Relaxed structures from a DFT study of these cases:
- an O vacancy with added N near the interface of HfO2 on Si(001)
- an O vacancy near the interface of HfO2 on Si(001)

They can include metastable forms and reference structures, such as a clean host or a free molecule. Learned potentials proposed many of the starting structures, and made any amorphous part.

A periodic cell (H4Hf39NO89Si104, charge +1), relaxed in r2SCAN:
237
Lattice="10.8885 0 0 0 10.8885 0 -0.3885 -0.5417 31.6355" pbc="T T T"
O 1.343 9.345 0.157
O 1.194 4.138 0.285
Si 7.648 8.386 0.372
Si 0.171 10.474 0.381
Si 5.378 10.722 0.423
Si 2.417 3.071 0.525
Si 10.875 5.188 0.641
Si 7.461 3.179 0.723
Si 5.841 4.971 0.707
Si 2.409 8.215 0.669
Si 1.245 1.31 1.657
Si 9.339 9.475 1.681
Si 6.551 1.343 1.839
Si 9.31 4.027 1.918
Si 3.987 4.102 1.913
Si 6.706 6.793 1.882
Si 3.941 9.502 1.862
Si 1.153 6.746 1.952
Si 8.027 -0.021 3.098
Si 10.737 2.598 3.127
Si 2.558 0.012 3.158
Si 5.29 8.122 3.212
Si 10.639 8.15 3.186
Si 5.229 2.66 3.274
Si 2.597 5.439 3.256
Si 8.056 5.47 3.285
Si 9.366 1.302 4.525
Si 1.199 4.013 4.509
Si 1.165 9.521 4.502
Si 6.673 9.515 4.508
Si 3.881 1.313 4.606
Si 6.635 4.063 4.564
Si 3.92 6.803 4.605
Si 9.391 6.804 4.636
Si 5.296 -0.045 5.904
Si 10.707 -0.04 5.914
Si 2.531 2.692 5.937
Si 8.013 2.684 5.896
Si 5.274 5.416 5.944
Si 10.764 5.395 5.912
Si 2.524 8.166 5.908
Si 7.993 8.167 5.931
Si 9.375 4.05 7.25
Si 1.169 1.33 7.27
Si 6.644 1.326 7.269
Si 3.903 4.051 7.294
Si 1.206 6.769 7.286
Si 6.639 6.796 7.273
Si 3.915 9.499 7.255
Si 9.354 9.502 7.298
Si 2.553 -0.026 8.612
Si 5.277 2.683 8.647
Si 10.717 2.7 8.639
Si 8.018 5.426 8.605
Si 5.259 8.136 8.635
Si 7.989 -0.029 8.669
Si 2.556 5.414 8.677
Si 10.713 8.124 8.653
Si 3.887 1.32 9.993
Si 9.364 1.349 9.994
Si 1.179 4.043 10.024
Si 6.656 4.082 9.955
Si 3.934 6.775 10.015
Si 9.355 6.755 10.011
Si 1.209 9.499 9.969
Si 6.602 9.489 10.01
Si -0.135 -0.011 11.334
Si 8.016 2.752 11.338
Si 5.221 -0.042 11.387
Si 2.544 2.672 11.398
Si 5.304 5.399 11.369
Si 10.718 5.406 11.413
Si 2.558 8.145 11.356
Si 7.943 8.088 11.369
Si 6.581 1.429 12.607
Si 9.361 9.487 12.583
Si 3.942 4.034 12.708
Si 1.245 6.767 12.715
Si 1.19 1.313 12.78
Si 9.355 4.056 12.788
Si 6.62 6.724 12.801
Si 3.872 9.469 12.778
Si 7.988 0.048 13.83
Si 10.694 8.145 13.98
Si 5.283 2.704 14.145
Si 2.655 5.412 14.113
Si 2.535 -0.044 14.196
Si -0.13 2.719 14.168
Si 7.971 5.356 14.223
Si 5.196 8.06 14.162
Si 6.644 9.599 15.121
Si 9.239 1.33 15.314
Si 9.452 6.753 15.397
Si 3.955 1.313 15.511
Si 1.314 4.076 15.484
Si 1.117 9.416 15.454
Si 6.565 4.035 15.638
Si 3.93 6.686 15.68
Si 8.081 8.349 16.451
Si 10.302 10.593 16.59
Si 0.335 5.85 16.726
Si 1.989 7.61 16.679
Si 5.534 -0.005 16.759
Si 7.676 2.306 16.807
Si 2.914 2.953 16.948
O 9.142 9.476 17.178
O 6.63 1.107 17.302
Si 5.088 5.12 17.256
O 6.915 7.672 17.29
N 4.009 3.921 17.794
O 4.972 9.899 17.932
H 8.369 2.835 18.005
O 10.522 0.394 18.053
O 2.133 2.107 18.081
H 2.162 8.029 18.086
O -0.025 5.385 18.216
O 5.8 5.787 18.575
Hf 5.971 7.99 19.069
O 7.72 8.948 19.379
Hf 9.189 10.234 19.355
Hf 0.96 1.371 19.484
O 1.652 10.267 19.547
O 3.909 7.91 19.571
Hf 3.669 10.029 19.707
O 10.545 2.83 19.782
O 8.582 6.149 19.837
O 8.053 0.92 19.884
O 4.314 1.107 19.87
Hf 10.111 4.849 19.988
O 6.003 3.035 20.057
Hf 3.959 3.241 20.102
O 10.123 8.734 20.29
O 2.477 4.58 20.478
Hf 6.848 4.975 20.473
O 5.501 9.762 20.594
O 8.511 3.788 20.694
O 10.456 0.362 20.811
Hf 6.217 0.975 20.763
O 6.528 7.15 20.789
O 2.091 1.994 21.033
O 4.817 5.08 21.034
Hf 3.335 6.628 21.138
Hf 8.416 7.848 21.193
Hf 9.206 2.012 21.406
O 0.354 5.272 21.547
Hf 0.856 9.566 21.479
O 1.523 7.642 21.577
O 2.949 10.099 21.627
O 7.692 9.856 21.846
O 7.307 1.959 22.196
O 4.047 2.897 22.226
Hf 1.689 3.806 22.273
O 4.413 7.702 22.317
O 9.138 6.323 22.415
O 6.891 4.934 22.512
O 5.253 0.479 22.622
O -0.209 2.823 22.554
Hf 3.221 0.896 22.728
Hf 5.729 9.114 22.722
O 10.177 8.711 22.83
O 3.043 5.451 22.926
Hf 0.164 6.754 23.003
Hf 5.005 4.514 23.216
O 1.05 -0.27 23.277
O 7.433 7.965 23.263
O 9.218 0.789 23.404
O 2.045 2.255 23.674
Hf 8.639 9.762 23.713
Hf 7.834 6.007 24.025
Hf 0.217 1.481 24.09
Hf 6.804 1.497 24.106
O 0.876 5.04 24.061
O 1.638 7.733 24.339
O 5.969 3.246 24.426
O 6.7 10.361 24.384
O 3.307 -0.236 24.479
O 5.723 5.997 24.511
O 4.989 8.603 24.734
O 9.94 6.656 24.837
Hf 2.627 6.002 24.945
O 3.661 4.243 25.076
O 8.555 4.416 25.213
Hf 1.665 9.588 25.246
O 0.26 2.863 25.54
O 5.159 1.324 25.594
O 8.875 9.619 25.703
O 0.741 0.407 25.8
O 8.011 1.518 25.773
Hf 10.527 4.806 25.764
O 7.659 7.035 25.852
Hf 4.786 10.273 25.881
Hf 5.681 7.264 26.082
Hf 4.41 3.001 26.378
O 1.422 5.66 26.544
O 3.668 6.845 26.484
Hf 9.417 7.774 26.568
O 0.359 8.713 26.73
O 3.065 9.492 26.776
Hf 7.815 3.298 26.856
O 5.952 4.197 26.895
O 6.245 9.213 27.037
Hf 8.024 -0.124 27.31
O 2.532 2.699 27.329
Hf 0.499 1.832 27.359
O 9.792 3.388 27.362
O 9.91 5.997 27.51
O 4.504 0.332 27.934
O 9.837 0.501 27.863
O 7.114 1.712 28.023
Hf 2.336 6.672 28.108
O 6.122 6.743 28.103
O 8.905 8.901 28.214
O 1.449 0.226 28.554
O 7.838 4.338 28.743
O 3.689 5.304 28.674
Hf -0.055 9.723 28.672
O 4.747 2.963 28.767
Hf 3.136 9.934 28.789
Hf 5.867 4.902 28.871
Hf 10.112 4.632 29.016
O 1.66 8.465 28.997
O 0.556 2.982 29.091
Hf 2.533 3.626 29.138
O 6.951 -0.434 29.188
O 1.216 5.373 29.187
Hf 6.39 8.489 29.156
Hf 5.643 1.173 29.267
O 4.414 8.476 29.262
O 7.498 7.362 30.487
O 10.216 10.234 30.508
O 4.452 -0.003 30.662
O 2.794 2.439 30.735
O 5.367 4.873 30.795
H 7.302 2.293 30.889
O 9.776 5.121 30.915
H 2.674 6.991 31.155
O 6.111 9.033 31.602

A periodic cell (H4Hf39NO89Si104, charge +1), relaxed in r2SCAN:
237
Lattice="10.8885 0 0 0 10.8885 0 -0.3885 -0.5417 31.6355" pbc="T T T"
O 1.268 9.302 0.159
O 1.155 4.108 0.268
Si 7.611 8.35 0.386
Si 0.127 10.459 0.408
Si 5.328 10.68 0.414
Si 2.379 3.046 0.53
Si 10.842 5.159 0.648
Si 7.404 3.149 0.731
Si 5.792 4.946 0.729
Si 2.347 8.184 0.675
Si 1.208 1.285 1.673
Si 9.288 9.45 1.689
Si 6.497 1.301 1.828
Si 9.267 3.994 1.91
Si 3.935 4.075 1.924
Si 6.658 6.765 1.896
Si 3.887 9.468 1.857
Si 1.106 6.711 1.966
Si 10.684 2.566 3.13
Si 7.966 10.831 3.101
Si 2.512 -0.024 3.164
Si 5.233 8.091 3.214
Si 10.582 8.112 3.188
Si 5.172 2.615 3.266
Si 2.542 5.403 3.268
Si 8.007 5.43 3.287
Si 9.307 1.267 4.523
Si 1.142 3.976 4.519
Si 1.109 9.483 4.502
Si 6.616 9.477 4.515
Si 3.83 1.274 4.615
Si 6.576 4.017 4.556
Si 3.863 6.77 4.609
Si 9.337 6.765 4.643
Si 5.239 -0.087 5.907
Si 10.644 -0.082 5.901
Si 2.473 2.649 5.935
Si 7.95 2.643 5.888
Si 5.209 5.367 5.929
Si 10.705 5.355 5.916
Si 2.461 8.125 5.903
Si 7.933 8.123 5.929
Si 9.308 4.005 7.248
Si 1.105 1.284 7.262
Si 6.586 1.285 7.273
Si 3.835 4.014 7.298
Si 1.143 6.733 7.292
Si 6.576 6.737 7.259
Si 3.852 9.453 7.252
Si 9.296 9.462 7.297
Si 2.486 -0.071 8.59
Si 5.219 2.65 8.632
Si 10.645 2.645 8.618
Si 7.952 5.379 8.592
Si 5.186 8.062 8.604
Si 10.648 8.085 8.647
Si 7.929 -0.076 8.66
Si 2.474 5.366 8.677
Si 3.813 1.291 9.96
Si 9.308 1.3 9.999
Si 1.07 3.998 10.023
Si 6.607 4.032 9.962
Si 3.868 6.713 10.013
Si 9.279 6.712 10.003
Si 6.533 9.409 9.969
Si 1.151 9.459 9.967
Si 5.154 -0.105 11.28
Si 10.693 -0.061 11.329
Si 2.45 2.63 11.349
Si 7.972 2.703 11.337
Si 7.871 8.034 11.346
Si 2.489 8.086 11.33
Si 5.242 5.338 11.356
Si 10.591 5.352 11.413
Si 6.551 1.292 12.522
Si 9.289 9.43 12.573
Si 3.86 3.961 12.672
Si 1.15 6.71 12.682
Si 3.808 9.464 12.705
Si 1.109 1.303 12.775
Si 6.546 6.668 12.8
Si 9.229 4.025 12.871
Si 7.956 0.002 13.805
Si 10.579 8.042 13.94
Si 5.142 2.457 13.954
Si 2.575 5.364 14.032
Si 5.204 8.14 14.049
Si 2.449 -0.107 14.122
Si -0.162 2.728 14.194
Si 7.756 5.286 14.337
Si 6.699 9.526 15.172
Si 9.158 1.348 15.29
Si 1 9.397 15.348
Si 9.384 6.665 15.449
Si 3.755 6.884 15.436
Si 3.92 1.115 15.495
Si 1.363 4.048 15.546
Si 6.189 3.667 15.624
Si 10.309 -0.232 16.518
Si 8.144 8.319 16.498
Si 1.879 7.666 16.632
N 4.684 3.977 16.698
Si 0.333 5.826 16.709
Si 5.556 -0.101 16.754
Si 7.579 2.24 16.831
Si 3.184 2.953 16.751
Si 4.806 5.615 17.101
O 9.206 9.514 17.201
O 6.637 0.986 17.387
O 7.043 7.668 17.462
O -0.209 0.498 17.95
H 8.287 2.88 17.963
H 2.219 8.064 18.016
O 5.002 9.858 18.003
O 0.045 5.44 18.247
O 2.754 2.568 18.318
O 5.381 6.038 18.505
Hf 5.979 8.1 19.125
Hf 9.341 10.305 19.268
Hf 1.16 1.539 19.399
O 7.754 9.128 19.463
O 1.77 10.434 19.463
O -0.207 2.909 19.749
O 6.04 3.385 19.742
O 3.875 7.976 19.659
Hf 3.715 10.069 19.747
O 8.652 6.217 19.848
O 8.197 0.959 19.885
Hf 10.183 4.916 19.999
O 4.58 1.07 20.053
Hf 4.143 3.211 20.286
O 10.188 8.811 20.27
O 2.626 4.585 20.5
Hf 6.929 5.021 20.563
O 10.613 0.465 20.718
O 8.607 3.831 20.728
O 5.503 9.627 20.703
O 6.598 7.163 20.768
Hf 6.439 0.608 20.875
O 2.194 2.003 21.048
O 4.915 5.132 21.193
Hf 3.368 6.641 21.179
Hf 8.477 7.916 21.173
Hf 9.28 2.046 21.39
O 0.46 5.336 21.54
Hf 0.892 9.653 21.488
O 1.563 7.714 21.607
O 2.96 10.131 21.642
O 7.627 9.989 21.924
O 7.331 1.934 22.162
O 4.207 2.867 22.299
Hf 1.738 3.845 22.281
O 9.202 6.387 22.402
O 4.443 7.67 22.404
O -0.138 2.863 22.545
O 7.002 4.926 22.582
O 5.309 0.401 22.721
Hf 3.284 0.891 22.778
O 10.195 8.784 22.802
Hf 5.724 9.073 22.875
O 3.074 5.44 22.973
Hf 0.221 6.812 23.015
O 1.099 -0.22 23.281
Hf 5.086 4.564 23.306
O 7.498 8.02 23.254
O 9.296 0.812 23.368
O 2.113 2.295 23.674
Hf 8.672 9.814 23.763
Hf 0.275 1.524 24.095
Hf 6.803 1.518 24.107
O 0.898 5.079 24.071
Hf 7.919 6.062 24.051
O 1.674 7.762 24.366
O 3.34 -0.244 24.508
O 6.101 3.296 24.487
O 5.807 6.051 24.539
O 6.758 10.38 24.52
O 9.98 6.707 24.844
O 5.011 8.621 24.808
Hf 2.654 6.023 24.984
O 3.737 4.281 25.128
O 8.604 4.473 25.232
Hf 1.694 9.606 25.303
O 0.316 2.901 25.549
O 5.13 1.373 25.578
O 8.967 9.658 25.721
O 0.766 0.439 25.804
O 8.051 1.544 25.751
Hf -0.318 4.836 25.786
O 7.707 7.108 25.863
Hf 4.813 10.315 25.945
Hf 5.729 7.278 26.155
Hf 4.422 3.021 26.46
O 3.704 6.872 26.509
O 1.456 5.695 26.575
Hf 9.472 7.798 26.606
Hf 7.828 3.317 26.829
O 0.407 8.733 26.765
O 3.086 9.529 26.812
O 5.974 4.232 26.929
O 6.265 9.22 27.084
Hf 8.051 -0.114 27.317
Hf 0.512 1.856 27.376
O 2.546 2.728 27.365
O 9.807 3.404 27.354
O 9.934 6.016 27.523
O 9.85 0.531 27.879
O 4.533 0.353 27.955
O 7.106 1.71 27.989
O 6.173 6.752 28.141
Hf 2.396 6.713 28.162
O 8.938 8.932 28.227
O 1.465 0.257 28.567
O 7.869 4.327 28.75
O 3.722 5.31 28.688
Hf -0.036 9.758 28.721
O 4.776 2.97 28.784
Hf 3.152 9.97 28.85
Hf 5.911 4.908 28.913
Hf 10.122 4.644 29.029
O 1.671 8.508 29.042
O 0.562 3.009 29.099
O 6.973 -0.421 29.217
Hf 2.539 3.654 29.178
O 1.242 5.402 29.202
O 4.377 8.424 29.208
Hf 6.369 8.504 29.209
Hf 5.686 1.188 29.298
O 7.479 7.335 30.495
O 10.203 10.268 30.53
O 4.413 -0.059 30.625
O 2.779 2.427 30.743
O 5.349 4.855 30.813
H 7.221 2.279 30.878
O 9.765 5.12 30.916
H 2.612 6.965 31.156
O 6.058 8.989 31.56

A periodic cell (H4Hf39NO89Si104, charge +1), relaxed in r2SCAN:
237
Lattice="10.8885 0 0 0 10.8885 0 -0.3885 -0.5417 31.6355" pbc="T T T"
O 1.331 9.327 0.149
O 1.223 4.144 0.239
Si 7.651 8.349 0.369
Si 0.166 10.457 0.419
Si 5.368 10.683 0.413
Si 2.41 3.04 0.534
Si -0.006 5.16 0.645
Si 7.456 3.15 0.717
Si 5.836 4.944 0.718
Si 2.397 8.194 0.669
Si 1.248 1.286 1.679
Si 9.334 9.441 1.69
Si 6.553 1.302 1.822
Si 9.323 3.985 1.91
Si 3.986 4.066 1.913
Si 6.713 6.763 1.882
Si 3.942 9.466 1.86
Si 1.155 6.716 1.955
Si 8.025 -0.054 3.099
Si 10.742 2.571 3.142
Si 2.574 -0.015 3.164
Si 5.301 8.092 3.212
Si 10.644 8.117 3.191
Si 5.236 2.621 3.264
Si 2.602 5.407 3.255
Si 8.074 5.438 3.276
Si 9.373 1.264 4.528
Si 1.213 3.981 4.521
Si 6.649 4.026 4.548
Si 1.179 9.487 4.502
Si 6.685 9.479 4.517
Si 3.9 1.28 4.617
Si 3.936 6.764 4.601
Si 9.405 6.766 4.643
Si 5.315 -0.078 5.908
Si 10.723 -0.075 5.906
Si 2.551 2.66 5.942
Si 8.025 2.654 5.883
Si 5.294 5.375 5.93
Si 10.783 5.364 5.918
Si 2.546 8.128 5.894
Si 8.011 8.131 5.934
Si 9.389 4.01 7.246
Si 1.188 1.289 7.272
Si 6.67 1.296 7.27
Si 3.933 4.019 7.302
Si 1.238 6.737 7.287
Si 6.657 6.748 7.271
Si 3.935 9.453 7.252
Si 9.383 9.466 7.301
Si 2.572 -0.078 8.595
Si 5.308 2.645 8.645
Si 10.732 2.661 8.622
Si 8.04 5.384 8.597
Si 5.284 8.091 8.622
Si 10.754 8.094 8.642
Si 8.024 -0.054 8.656
Si 2.592 5.389 8.674
Si 3.917 1.256 9.971
Si 9.398 1.315 10.007
Si 1.204 4.002 9.998
Si 6.692 4.038 9.968
Si 9.398 6.716 9.986
Si 3.965 6.752 10.034
Si 6.64 9.449 9.984
Si 1.241 9.464 9.99
Si 5.259 -0.101 11.349
Si -0.101 -0.043 11.343
Si 2.551 2.599 11.327
Si 8.056 2.708 11.347
Si 8.014 8.072 11.311
Si -0.132 5.372 11.373
Si 5.34 5.365 11.357
Si 2.598 8.128 11.382
Si 6.624 1.339 12.593
Si 3.941 3.946 12.623
Si 9.394 9.458 12.604
Si 1.26 6.731 12.713
Si 6.709 6.718 12.736
Si 1.235 1.28 12.794
Si 9.424 4.025 12.781
Si 3.927 9.463 12.818
Si 8.003 -0.018 13.841
Si 5.278 2.624 14.025
Si 2.654 5.297 14.006
Si -0.146 8.125 13.981
Si 5.316 8.036 14.105
Si 2.601 -0.02 14.241
Si -0.078 2.689 14.169
Si 8.068 5.379 14.154
Si 6.684 9.56 15.23
Si 9.233 1.337 15.289
Si 6.481 4.109 15.388
Si 4.17 6.413 15.422
Si 9.494 6.773 15.443
Si 1.359 4.053 15.548
Si 1.239 9.345 15.455
Si 3.983 1.416 15.627
N 5.302 5.194 16.18
Si 10.4 -0.275 16.54
Si 8.136 8.331 16.53
Si 2.226 7.436 16.584
Si 7.61 2.414 16.723
Si 0.402 5.859 16.694
Si 5.551 0.046 16.778
Si 3.049 3.187 17.051
O 9.242 9.509 17.228
O 6.668 1.159 17.306
O 7.09 7.691 17.566
Si 4.888 4.792 17.826
H 8.328 2.998 17.887
O 10.648 0.521 17.981
H 2.426 7.857 17.989
O 5.006 9.984 18.053
O 0.027 5.473 18.236
O 2.537 2.422 18.46
O 5.207 6.148 18.7
O 5.589 3.744 18.932
Hf 5.85 8.134 19.081
Hf 9.254 10.329 19.243
Hf 0.992 1.503 19.46
O 7.572 9.325 19.504
O 1.649 10.399 19.55
O 3.724 8.068 19.688
O 8.14 1.023 19.828
O 10.568 2.946 19.819
O 8.583 6.317 19.848
Hf 3.624 10.123 19.765
Hf 10.076 4.963 19.932
O 4.624 1.116 20.059
Hf 3.938 3.151 20.297
O 10.083 8.833 20.256
Hf 6.801 5.199 20.449
O 8.374 3.875 20.515
O 2.494 4.544 20.506
Hf 6.446 0.43 20.823
O 10.475 0.481 20.779
O 6.529 7.244 20.776
O 5.349 9.574 20.76
O 2.141 1.998 21.075
O 4.849 4.953 21.121
Hf 3.264 6.627 21.134
Hf 8.428 7.961 21.214
Hf 9.133 2.13 21.326
O 0.33 5.342 21.51
Hf 0.809 9.652 21.494
O 1.498 7.706 21.604
O 2.88 10.176 21.679
O 7.187 1.933 22.031
O 7.562 9.945 21.958
O 4.162 2.824 22.307
Hf 1.584 3.844 22.298
O 9.118 6.401 22.407
O 4.384 7.56 22.381
O 6.91 5.053 22.469
O 10.587 2.875 22.566
O 5.268 0.351 22.727
Hf 3.249 0.91 22.816
O 10.08 8.762 22.776
O 2.999 5.399 22.932
Hf 5.627 9.014 22.881
Hf 0.139 6.806 23.019
O 0.948 -0.272 23.317
Hf 5.05 4.537 23.266
O 7.414 8.013 23.296
O 9.09 0.84 23.405
O 1.98 2.279 23.652
Hf 8.587 9.794 23.812
Hf 6.779 1.492 24.03
O 0.824 5.061 24.045
Hf 0.147 1.495 24.089
Hf 7.84 6.049 24.05
O 6.186 3.309 24.34
O 1.614 7.74 24.361
O 3.249 -0.213 24.533
O 5.733 6.034 24.537
O 6.683 10.362 24.554
O 9.915 6.697 24.842
O 4.898 8.619 24.791
Hf 2.611 5.988 24.956
O 3.704 4.233 25.107
O 8.546 4.465 25.213
Hf 1.624 9.589 25.315
O 5.071 1.426 25.521
O 0.234 2.874 25.537
O 8.924 9.645 25.744
O 0.674 0.42 25.803
O 7.965 1.517 25.764
Hf 10.502 4.812 25.781
O 7.638 7.094 25.866
Hf 4.776 10.345 25.918
Hf 5.655 7.284 26.151
Hf 4.311 2.987 26.503
O 1.401 5.658 26.538
O 3.64 6.837 26.492
Hf 9.403 7.775 26.62
Hf 7.752 3.295 26.802
O 0.351 8.696 26.767
O 3.052 9.514 26.801
O 5.896 4.189 26.894
O 6.2 9.219 27.062
Hf 7.987 -0.106 27.326
O 9.735 3.383 27.341
Hf 0.434 1.837 27.378
O 2.444 2.723 27.385
O 9.877 5.992 27.511
O 4.477 0.381 27.923
O 9.789 0.509 27.9
O 7.065 1.72 28.014
Hf 2.306 6.678 28.135
O 6.097 6.743 28.128
O 8.874 8.907 28.239
O 1.413 0.235 28.55
O 7.802 4.334 28.723
O 3.637 5.292 28.694
Hf -0.083 9.739 28.728
O 4.706 2.965 28.772
Hf 3.118 9.948 28.824
Hf 5.835 4.893 28.887
Hf 10.024 4.618 29.029
O 1.641 8.486 29.019
O 0.468 2.984 29.114
O 6.918 -0.421 29.192
Hf 2.437 3.643 29.205
O 1.152 5.385 29.176
O 4.376 8.46 29.231
Hf 6.364 8.494 29.208
Hf 5.624 1.19 29.301
O 7.5 7.333 30.472
O 10.204 10.246 30.542
O 4.425 -0.046 30.634
O 2.768 2.387 30.723
O 5.359 4.85 30.798
H 7.256 2.276 30.862
O 9.755 5.098 30.926
H 2.651 6.981 31.138
O 6.096 8.992 31.541

A periodic cell (H4Hf39NO89Si104, net moment 1 μB), relaxed in r2SCAN:
237
Lattice="10.8885 0 0 0 10.8885 0 -0.3885 -0.5417 31.6355" pbc="T T T"
O 1.337 9.33 0.149
O 1.222 4.148 0.241
Si 7.652 8.355 0.373
Si 0.168 10.457 0.417
Si 5.372 10.69 0.415
Si 2.408 3.043 0.539
Si -0.009 5.163 0.645
Si 7.46 3.152 0.724
Si 5.84 4.946 0.718
Si 2.401 8.198 0.675
Si 1.247 1.289 1.684
Si 9.336 9.445 1.694
Si 6.555 1.306 1.83
Si 9.325 3.991 1.918
Si 3.988 4.07 1.915
Si 6.714 6.767 1.885
Si 3.946 9.473 1.865
Si 1.154 6.721 1.958
Si 8.028 -0.049 3.108
Si 2.575 -0.011 3.17
Si 10.742 2.575 3.151
Si 5.303 8.098 3.219
Si 10.646 8.122 3.198
Si 5.237 2.626 3.272
Si 2.603 5.411 3.26
Si 8.074 5.443 3.284
Si 9.374 1.269 4.54
Si 1.215 3.986 4.531
Si 1.181 9.492 4.512
Si 6.687 9.483 4.527
Si 3.9 1.286 4.625
Si 6.651 4.031 4.559
Si 3.935 6.769 4.609
Si 9.406 6.771 4.652
Si 5.316 -0.073 5.92
Si 10.725 -0.07 5.919
Si 8.026 2.659 5.897
Si 5.295 5.38 5.94
Si 10.785 5.37 5.93
Si 2.547 8.133 5.907
Si 8.013 8.136 5.946
Si 2.553 2.665 5.954
Si 1.19 1.295 7.286
Si 6.671 1.3 7.286
Si 3.935 4.023 7.315
Si 9.392 4.016 7.261
Si 1.24 6.744 7.302
Si 6.659 6.753 7.283
Si 3.937 9.459 7.267
Si 9.384 9.472 7.316
Si 2.573 -0.071 8.612
Si 10.736 2.669 8.639
Si 8.042 5.392 8.612
Si 5.287 8.095 8.636
Si 8.024 -0.05 8.673
Si 5.308 2.649 8.662
Si 2.595 5.394 8.688
Si 10.754 8.1 8.66
Si 3.914 1.263 9.992
Si 9.4 1.321 10.022
Si 1.209 4.011 10.016
Si 6.694 4.046 9.982
Si 9.397 6.724 10.007
Si 1.243 9.47 10.01
Si 6.64 9.451 10.003
Si 3.968 6.755 10.05
Si 2.552 2.61 11.349
Si 8.013 8.078 11.333
Si 5.253 -0.101 11.364
Si -0.1 -0.034 11.361
Si 8.058 2.717 11.358
Si -0.123 5.386 11.39
Si 5.344 5.369 11.376
Si 2.601 8.129 11.397
Si 6.618 1.347 12.594
Si 3.946 3.952 12.65
Si 9.396 9.466 12.622
Si 1.274 6.733 12.738
Si 1.234 1.289 12.814
Si 9.431 4.036 12.79
Si 6.71 6.722 12.76
Si 3.927 9.46 12.839
Si 8 -0.003 13.839
Si 5.292 2.623 14.032
Si 2.667 5.315 14.023
Si -0.132 8.143 13.987
Si 5.304 8.025 14.128
Si -0.08 2.7 14.187
Si 8.08 5.38 14.166
Si 2.589 -0.021 14.251
Si 6.685 9.566 15.222
Si 9.205 1.363 15.295
Si 6.508 4.09 15.401
Si 9.516 6.782 15.443
Si 4.166 6.41 15.474
Si 1.214 9.374 15.478
Si 3.989 1.408 15.627
Si 1.369 4.069 15.56
N 5.335 5.177 16.19
Si 10.392 -0.237 16.497
Si 2.234 7.462 16.537
Si 8.157 8.35 16.505
Si 7.603 2.413 16.713
Si 0.428 5.888 16.692
Si 5.558 0.045 16.771
Si 3.062 3.192 17.046
O 9.243 9.534 17.215
O 6.658 1.165 17.323
O 7.125 7.726 17.57
Si 4.913 4.782 17.823
H 8.33 2.998 17.873
H 2.459 7.918 17.927
O 10.661 0.537 17.965
O 5.011 9.979 18.057
O 0.025 5.489 18.233
O 2.551 2.426 18.468
O 5.335 6.112 18.725
O 5.581 3.716 18.948
Hf 5.871 8.137 19.065
Hf 9.265 10.337 19.21
Hf 0.991 1.5 19.436
O 7.554 9.374 19.517
O 1.648 10.395 19.547
O 3.74 8.03 19.678
Hf 3.621 10.098 19.747
O 8.152 1.029 19.808
O 10.576 2.952 19.819
O 8.58 6.331 19.847
Hf 10.072 4.969 19.913
O 4.612 1.094 20.068
O 10.077 8.838 20.237
Hf 3.936 3.141 20.274
Hf 6.784 5.215 20.417
O 8.363 3.882 20.492
O 2.489 4.536 20.503
Hf 6.458 0.401 20.786
O 10.477 0.483 20.768
O 6.534 7.267 20.791
O 5.334 9.562 20.76
O 2.138 1.991 21.07
O 4.837 4.964 21.115
Hf 3.257 6.616 21.125
Hf 8.437 7.96 21.209
Hf 9.126 2.141 21.296
O 0.323 5.336 21.503
Hf 0.802 9.651 21.478
O 1.487 7.702 21.596
O 2.87 10.168 21.672
O 7.185 1.916 22.002
O 7.548 9.938 21.969
O 4.173 2.817 22.292
Hf 1.575 3.829 22.277
O 9.113 6.394 22.406
O 4.368 7.55 22.383
O 6.9 5.058 22.455
O 10.579 2.865 22.562
O 5.273 0.337 22.723
Hf 3.261 0.909 22.787
O 10.064 8.751 22.758
O 2.992 5.382 22.928
Hf 5.626 8.996 22.86
Hf 0.135 6.797 23.009
Hf 5.05 4.528 23.248
O 0.922 -0.3 23.322
O 7.412 8.006 23.31
O 9.075 0.835 23.412
O 1.979 2.262 23.639
Hf 8.582 9.786 23.808
Hf 6.78 1.482 23.999
O 0.817 5.053 24.039
Hf 7.829 6.041 24.038
Hf 0.144 1.485 24.074
O 6.201 3.302 24.32
O 1.611 7.728 24.356
O 3.243 -0.219 24.516
O 5.722 6.024 24.534
O 6.68 10.362 24.566
O 9.911 6.691 24.838
O 4.897 8.612 24.782
Hf 2.608 5.973 24.943
O 3.7 4.218 25.104
O 8.543 4.459 25.205
Hf 1.621 9.585 25.296
O 5.062 1.428 25.505
O 0.226 2.864 25.527
O 8.919 9.634 25.741
O 0.673 0.414 25.799
O 7.956 1.51 25.76
Hf 10.496 4.803 25.77
O 7.63 7.075 25.87
Hf 4.779 10.343 25.893
Hf 5.648 7.278 26.143
Hf 4.299 2.974 26.5
O 1.397 5.642 26.529
O 3.633 6.825 26.487
Hf 9.398 7.764 26.612
Hf 7.742 3.286 26.784
O 0.347 8.688 26.76
O 3.053 9.506 26.786
O 5.884 4.175 26.887
O 6.195 9.212 27.057
Hf 7.977 -0.111 27.312
O 9.724 3.372 27.333
Hf 0.423 1.828 27.367
O 2.431 2.714 27.383
O 9.875 5.982 27.506
O 4.473 0.381 27.908
O 9.783 0.497 27.892
O 7.062 1.717 28.01
Hf 2.291 6.663 28.121
O 6.084 6.737 28.127
O 8.869 8.895 28.235
O 1.407 0.225 28.543
O 7.795 4.331 28.715
O 3.625 5.285 28.694
Hf -0.088 9.73 28.718
O 4.696 2.96 28.773
Hf 3.114 9.938 28.799
Hf 5.826 4.884 28.879
Hf 10.008 4.607 29.022
O 1.64 8.474 29.006
O 0.454 2.974 29.11
O 6.916 -0.424 29.183
Hf 2.422 3.634 29.203
O 1.14 5.373 29.17
O 4.383 8.473 29.24
Hf 6.369 8.49 29.202
Hf 5.618 1.184 29.292
O 7.503 7.338 30.476
O 10.206 10.236 30.537
O 4.435 -0.034 30.638
O 2.758 2.386 30.725
O 5.365 4.847 30.795
H 7.267 2.277 30.871
O 9.752 5.09 30.921
H 2.656 6.982 31.146
O 6.101 8.999 31.544
